Relaxed crystal structures

KAg3Se2 (C2/m), relaxed in PBE:
{"group": "C2/m", "cell": {"a": 16.694, "b": 4.418, "c": 8.947, "beta": 115.21}, "sites": [["K", "4i", 0.136, 0, 0.0504], ["Ag", "4i", 0.0569, 0, 0.4011], ["Ag", "4i", 0.313, 0, 0.5683], ["Ag", "4i", 0.4068, 0, 0.3538], ["Se", "4i", 0.2016, 0, 0.7052], ["Se", "4i", 0.4855, 0, 0.7909]]}

K2PdSe2 (Immm), relaxed in PBE:
{"group": "Immm", "cell": {"a": 9.855, "b": 7.458, "c": 3.817}, "sites": [["Pd", "2a", 0, 0, 0], ["K", "4f", 0.1975, 0.5, 0], ["Se", "4h", 0, 0.2194, 0.5]]}

KAgZrSe3 (Cmcm), relaxed in PBE:
{"group": "Cmcm", "cell": {"a": 3.993, "b": 15.029, "c": 10.526}, "sites": [["K", "4c", 0, 0.7501, 0.25], ["Ag", "4c", 0, 0.4557, 0.25], ["Zr", "4a", 0, 0, 0], ["Se", "4c", 0, 0.0693, 0.25], ["Se", "8f", 0, 0.3758, 0.0342]]}

KTiSe2 (R-3m), relaxed in PBE:
{"group": "R-3m", "cell": {"a": 3.845, "c": 22.865}, "sites": [["K", "3a", 0, 0, 0], ["Ti", "3b", 0, 0, 0.5], ["Se", "6c", 0, 0, 0.2302]]}

KIrSe2 (R-3m), relaxed in PBE:
{"group": "R-3m", "cell": {"a": 3.919, "c": 21.166}, "sites": [["K", "3a", 0, 0, 0], ["Ir", "3b", 0, 0, 0.5], ["Se", "6c", 0, 0, 0.2221]]}

K4TiSe4 (I-4), relaxed in PBE:
{"group": "I-4", "cell": {"a": 10.011, "c": 7.408}, "sites": [["Ti", "2a", 0, 0, 0], ["Se", "8g", 0.1997, 0.0128, 0.1805], ["K", "8g", 0.2455, 0.3244, 0.0517]]}
